Relaxed surfaces of PrTe2Cs2I (P-3m1)

Miller indices refer to the conventional cell with roughly a = 4.8 Å, c = 14.0 Å. A slab's termination, or an adsorbate's site, needn't be the most stable one. Unless it was free, the lattice is the bulk crystal's, which may come from another functional.

A (01-12) slab (8 Cs, 4 I, 4 Pr and 8 Te atoms), relaxed in r2SCAN with the first 12 atoms held:
24
Lattice="4.7999 0 0 0 16.2476 0 0 0 27.7236" pbc="T T F"
Te 2.4 14.068 11.761
Cs 0 11.045 11.949
Pr 0 0 12.076
I 2.4 8.124 12.076
Cs 0 5.203 12.203
Te 2.4 2.18 12.391
Te 0 16.195 15.333
Cs 2.4 13.172 15.521
Pr 2.4 2.127 15.648
I 0 10.251 15.648
Cs 2.4 7.33 15.774
Te 0 4.307 15.962
Cs 2.4 8.825 8.202
Te 0 11.991 8.197
I 0 5.838 8.349
Cs 2.4 2.91 8.437
Pr 2.4 14.004 8.72
Te 0 16.225 8.824
Te 2.4 2.15 18.9
Pr 0 4.371 19.003
Cs 0 15.465 19.287
I 2.4 12.536 19.375
Te 2.4 6.383 19.527
Cs 0 9.55 19.521

A (01-13) slab (20 Cs, 10 I, 10 Pr and 20 Te atoms), relaxed in r2SCAN with the first 26 atoms held:
60
Lattice="9.5999 0 0 -2.4 18.7185 0 0 0 31.8801" pbc="T T F"
Cs 0 5.131 12.654
Cs 4.8 5.131 12.654
Te 2.4 2.2 13.415
Te 7.2 2.2 13.415
Pr 0 0 13.522
Pr 4.8 0 13.522
Te 0 16.519 13.629
Te 4.8 16.519 13.629
Cs 2.4 13.587 14.39
Cs 7.2 13.587 14.39
I 0 10.744 15.072
I 4.8 10.744 15.072
Cs 2.4 7.901 15.754
Cs 7.2 7.901 15.754
Te 0 4.969 16.515
Te 4.8 4.969 16.515
Pr 2.4 2.769 16.622
Pr 7.2 2.769 16.622
Te 0 0.57 16.729
Te 4.8 0.57 16.729
Cs 0 16.356 17.49
Cs 4.8 16.356 17.49
I 2.4 13.513 18.172
I 7.2 13.513 18.172
Cs 0 10.67 18.854
Cs 4.8 10.67 18.854
Cs 2.401 7.29 8.098
I -0.045 4.788 8.796
I 4.845 4.786 8.798
Cs 7.202 2.033 9.35
Cs 2.398 2.059 9.384
Te 2.399 18.026 10.342
Te 7.201 18.025 10.345
Te 2.4 13.774 10.502
Te 7.2 13.797 10.499
Pr 0.004 15.863 10.66
Pr 4.795 15.863 10.66
Cs -0.06 10.822 11.227
Cs 4.86 10.822 11.228
I 2.4 8.003 11.787
I 7.2 7.967 11.94
Te 2.4 7.665 19.432
Te 7.2 7.652 19.411
Pr 0.017 5.447 19.728
Pr 4.783 5.448 19.728
Te 2.4 3.289 19.818
Te 7.2 3.268 19.884
Cs 0.054 0.433 20.592
Cs 4.746 0.433 20.592
I -0.001 16.366 21.451
I 4.8 16.471 21.534
Cs 2.414 13.474 22.115
Cs 7.185 13.474 22.116
Pr 2.398 8.31 22.44
Pr 7.201 8.332 22.405
Te 0.008 10.41 22.641
Te 4.792 10.406 22.643
Te -0.003 6.167 22.848
Te 4.802 6.169 22.847
Cs 7.199 3.597 23.74

A (01-11) slab (16 Cs, 8 I, 8 Pr and 16 Te atoms), relaxed in r2SCAN with the first 22 atoms held:
48
Lattice="9.5999 0 0 -2.4 14.5652 0 0 0 32.316" pbc="T T F"
Cs 0 10.739 12.767
Cs 4.8 10.739 12.767
Te 2.4 13.716 13.327
Te 7.2 13.716 13.327
Pr 2.4 1.186 14.166
Pr 7.2 1.186 14.166
Te 0 3.222 15.005
Te 4.8 3.222 15.005
Cs 2.4 6.199 15.565
Cs 7.2 6.199 15.565
I 0 9.062 16.158
I 4.8 9.062 16.158
Cs 2.4 11.925 16.751
Cs 7.2 11.925 16.751
Te 2.4 0.337 17.311
Te 7.2 0.337 17.311
Pr 0 2.373 18.15
Pr 4.8 2.373 18.15
Te 2.4 4.409 18.989
Te 7.2 4.409 18.989
Cs 0 7.386 19.549
Cs 4.8 7.386 19.549
I -0.001 7.19 7.467
Cs 2.34 9.877 8.412
Cs 7.259 9.878 8.412
Te 0.001 12.712 9.371
Te 4.799 12.694 9.369
Pr 2.405 14.517 10.389
Pr 7.195 14.514 10.389
Cs 0.001 5.127 10.626
Te 2.393 2.049 11.046
Te 7.207 2.052 11.037
Cs 4.798 4.933 11.408
I 2.424 7.895 11.846
I 7.176 7.894 11.846
I 2.376 10.229 20.47
I 7.224 10.23 20.47
Cs 0.001 13.191 20.908
Te -0.007 1.507 21.279
Te 4.807 1.51 21.27
Cs 4.799 12.997 21.69
Pr 2.395 3.607 21.927
Pr 7.205 3.61 21.926
Te 0.001 5.431 22.947
Te 4.799 5.412 22.945
Cs 2.46 8.247 23.904
Cs 7.14 8.246 23.904
I 4.801 10.934 24.849

A (11-20) slab (10 Cs, 5 I, 5 Pr and 10 Te atoms), relaxed in r2SCAN with the first 6 atoms held:
30
Lattice="8.3138 0 0 0 13.9594 0 0 0 25.9799" pbc="T T F"
Pr 0 0 12.99
Te 2.771 1.712 12.99
Cs 5.543 4.405 12.99
I 0 6.98 12.99
Cs 2.771 9.554 12.99
Te 5.543 12.248 12.99
I 0 6.98 7.693
Cs 5.457 4.296 7.797
Cs 2.857 9.664 7.797
Te 2.57 1.586 8.201
Te 5.744 12.374 8.201
Pr 0 0 8.746
I 4.157 6.98 10.251
Cs 1.334 4.505 10.367
Cs 6.98 9.455 10.367
Pr 4.157 0 10.51
Te 6.873 1.835 10.706
Te 1.441 12.125 10.706
Te 6.873 1.835 15.274
Te 1.441 12.125 15.274
Pr 4.157 0 15.47
Cs 1.334 4.505 15.613
Cs 6.98 9.455 15.613
I 4.157 6.98 15.729
Pr 0 0 17.234
Te 2.57 1.586 17.779
Te 5.744 12.374 17.779
Cs 5.457 4.296 18.183
Cs 2.857 9.664 18.183
I 0 6.98 18.287

A (0001) slab (4 Cs, 2 I, 2 Pr and 4 Te atoms), relaxed in r2SCAN:
12
Lattice="4.7999 0 0 0 8.3138 0 0 0 30.3394" pbc="T T F"
I 0 0.002 8.542
Cs 0 2.801 10.75
Cs 2.4 6.882 10.791
Te 2.4 1.424 13.417
Te 0 5.506 13.498
Pr 0 0.007 15.129
Pr 2.4 4.15 15.21
Te 2.4 6.965 16.841
Te 0 2.733 16.923
Cs 0 5.588 19.548
Cs 2.4 1.356 19.589
I 2.4 4.155 21.798

A (01-13) slab (20 Cs, 10 I, 10 Pr and 20 Te atoms), relaxed in r2SCAN with the first 30 atoms held:
60
Lattice="9.5999 0 0 -2.4 18.7185 0 0 0 31.8801" pbc="T T F"
Te 2.4 2.2 12.733
Te 7.2 2.2 12.733
Pr 0 0 12.84
Pr 4.8 0 12.84
Te 0 16.519 12.947
Te 4.8 16.519 12.947
Cs 2.4 13.587 13.708
Cs 7.2 13.587 13.708
I 0 10.744 14.39
I 4.8 10.744 14.39
Cs 2.4 7.901 15.072
Cs 7.2 7.901 15.072
Te 0 4.969 15.833
Te 4.8 4.969 15.833
Pr 2.4 2.769 15.94
Pr 7.2 2.769 15.94
Te 0 0.57 16.047
Te 4.8 0.57 16.047
Cs 0 16.356 16.808
Cs 4.8 16.356 16.808
I 2.4 13.513 17.49
I 7.2 13.513 17.49
Cs 0 10.67 18.172
Cs 4.8 10.67 18.172
Te 2.4 7.738 18.933
Te 7.2 7.738 18.933
Pr 0 5.539 19.04
Pr 4.8 5.539 19.04
Te 2.4 3.339 19.147
Te 7.2 3.339 19.147
I 0.001 4.668 8.007
Cs 2.377 2.02 8.733
Cs 7.223 2.021 8.733
Te 2.401 18.05 9.642
Te 7.199 18.049 9.649
Te 2.398 13.797 9.838
Te 7.202 13.797 9.835
Pr 0.001 15.849 9.979
Pr 4.799 15.849 9.979
Cs 0 10.674 10.394
Cs 4.8 10.736 10.422
I 2.447 7.908 11.248
I 7.153 7.907 11.248
Cs 0 5.132 11.749
Cs 4.8 5.122 11.975
Cs 0 0.417 19.905
Cs 4.8 0.407 20.131
I -0.047 16.35 20.632
I 4.847 16.35 20.632
Cs 7.2 13.522 21.458
Cs 2.4 13.583 21.486
Pr 2.399 8.408 21.901
Pr 7.2 8.408 21.901
Te 0.002 10.461 22.042
Te 4.798 10.46 22.045
Te -0.001 6.208 22.238
Te 4.8 6.209 22.231
Cs 2.423 3.519 23.147
Cs 7.177 3.518 23.147
I 4.799 0.871 23.873

A (01-12) slab (12 Cs, 6 I, 6 Pr and 12 Te atoms), relaxed in r2SCAN with the first 12 atoms held:
36
Lattice="4.7999 0 0 0 16.2476 0 0 0 34.8665" pbc="T T F"
Te 0 16.195 15.333
Cs 2.4 13.172 15.521
Pr 2.4 2.127 15.648
I 0 10.251 15.648
Cs 2.4 7.33 15.774
Te 0 4.307 15.962
Te 2.4 2.074 18.904
Cs 0 15.299 19.092
Pr 0 4.254 19.219
I 2.4 12.378 19.219
Cs 0 9.457 19.346
Te 2.4 6.434 19.534
Cs 2.4 8.786 8.101
I 0 5.763 8.164
Te 0 11.944 8.292
Cs 2.4 2.829 8.36
Pr 2.4 13.936 8.897
Te 0 16.157 8.872
I 2.4 8.048 11.922
Cs 0 5.162 12
Cs 0 10.943 11.964
Te 2.4 14.048 11.963
Pr 0 0.041 12.093
Te 2.4 2.186 12.357
Te 0 4.195 22.509
Pr 2.4 6.34 22.773
Cs 2.4 1.219 22.867
Te 0 8.58 22.904
Cs 2.4 11.686 22.902
I 0 14.581 22.944
Te 2.4 6.472 25.995
Pr 0 8.693 25.969
Cs 0 3.552 26.506
Te 2.4 10.685 26.575
I 2.4 0.618 26.702
Cs 0 13.843 26.766
